Relaxed point defects in PbBe3O4 (P-62c)

Each is one defect in a periodic cell, named by the atoms that it adds and removes. Nearby atoms may have rearranged, and its site needn't be the most stable one. Unless it was free, the lattice is the bulk crystal's, which may come from another functional.

One O vacancy (Be42O55Pb14), relaxed in r2SCAN:
111
Lattice="-4.5985 0 9.0387 -6.8977 -3.9824 -9.0387 16.0947 -3.9824 9.0387" pbc="T T T"
Be -6.883 -3.99 -4.502
O -5.34 -3.999 -4.472
Be -2.291 -3.967 -4.529
O -3.029 -2.63 -4.402
Be -4.569 -2.661 -3.86
O 0.025 -2.632 -2.271
Pb -2.284 -1.338 -2.322
Pb -0.027 -5.325 -2.231
O -4.64 -2.652 -2.23
Be -4.569 -2.673 -0.611
Be 0.008 -2.664 -0.648
O -0.752 -3.998 -0.062
O 3.836 -3.98 -0.065
O 3.832 -6.639 -0.009
O -9.948 -4.001 -0.005
Be -6.892 -3.984 0.034
Be -2.284 -3.99 0.003
Be 2.303 -3.986 0.006
O -3.05 -2.663 -0.004
O 1.538 -2.655 -0.026
O -0.757 -1.345 0.011
O -3.035 -5.335 0.075
O 1.534 -5.318 0.097
O -5.35 -3.982 0.054
Be -0.029 -5.304 0.643
Be 4.611 -5.305 0.615
Be 2.306 -1.353 0.629
Be -2.305 -1.332 0.586
Be -4.588 -5.321 0.655
Pb 7.295 -6.844 2.234
Pb 2.359 -6.619 2.243
O 4.454 -5.194 2.221
Pb 4.6 -2.67 2.236
O -2.286 -1.252 2.249
O -4.553 -5.372 2.271
O -0.217 -5.317 2.258
Pb -4.635 -2.635 2.284
Pb -0.004 -2.523 2.254
O 2.208 -1.403 2.269
Be 4.617 -5.303 3.792
Be -4.589 -5.315 3.886
Be -0.029 -5.3 3.879
Be -2.298 -1.328 3.902
Be 2.316 -1.348 3.904
O 1.54 -5.314 4.385
Be 9.191 -5.324 4.405
O 3.842 -6.629 4.494
O -3.031 -5.326 4.459
O 6.11 -5.309 4.532
O 10.725 -5.316 4.54
O -5.345 -3.973 4.484
Be -2.278 -3.981 4.52
Be 2.302 -3.985 4.484
O 3.845 -3.979 4.527
Be 6.887 -3.984 4.525
O 8.428 -3.99 4.522
O -3.047 -2.651 4.52
O 6.14 -2.646 4.544
O -5.35 -1.324 4.55
O -0.754 -1.335 4.488
O 3.845 -1.323 4.478
O -0.747 -3.981 4.574
O 1.551 -2.651 4.566
O 8.437 -6.642 4.732
Be 2.251 -6.644 5.083
Be -4.582 -2.653 5.15
Be 4.599 -2.623 5.146
Be 6.872 -6.641 5.201
Be 0.01 -2.648 5.165
Be 9.202 -2.648 5.181
Pb 4.578 -5.326 6.508
O 2.192 -6.621 6.688
O 6.76 -6.626 6.808
Pb -0.019 -5.307 6.784
O 0.029 -2.56 6.786
O 4.579 -2.6 6.776
O 9.144 -2.59 6.808
Pb -2.327 -1.324 6.774
Pb 2.269 -1.342 6.774
Pb 9.252 -5.349 7.061
Be 2.252 -6.635 8.316
Be 6.882 -6.646 8.41
Be 4.604 -2.655 8.397
Be 0.002 -2.639 8.402
Be 9.187 -2.635 8.433
O 3.831 -6.647 8.81
O 8.46 -6.618 8.943
O 1.515 -5.315 8.974
O 10.737 -5.311 9.022
Be 2.281 -3.996 9.025
O 3.826 -3.996 9.038
Be 11.52 -3.976 9.041
O 13.051 -3.991 8.988
O 1.537 -2.653 9.045
O 6.146 -2.657 8.982
Be -4.592 -0.013 9.018
O 6.12 -5.314 9.067
Be 6.901 -3.986 9.063
O 8.441 -3.999 9.079
O -0.759 -1.332 9.098
Be 4.584 -5.332 9.174
Be 9.196 -5.332 9.76
Pb 6.372 -6.85 11.311
O 9.409 -5.328 11.315
Pb 4.586 -2.538 11.312
Be 9.199 -5.331 12.905
Be 6.902 -3.982 13.541
O 8.431 -3.992 13.487
Be 11.518 -3.986 13.541
O 13.054 -3.993 13.591
O 6.138 -2.654 13.616
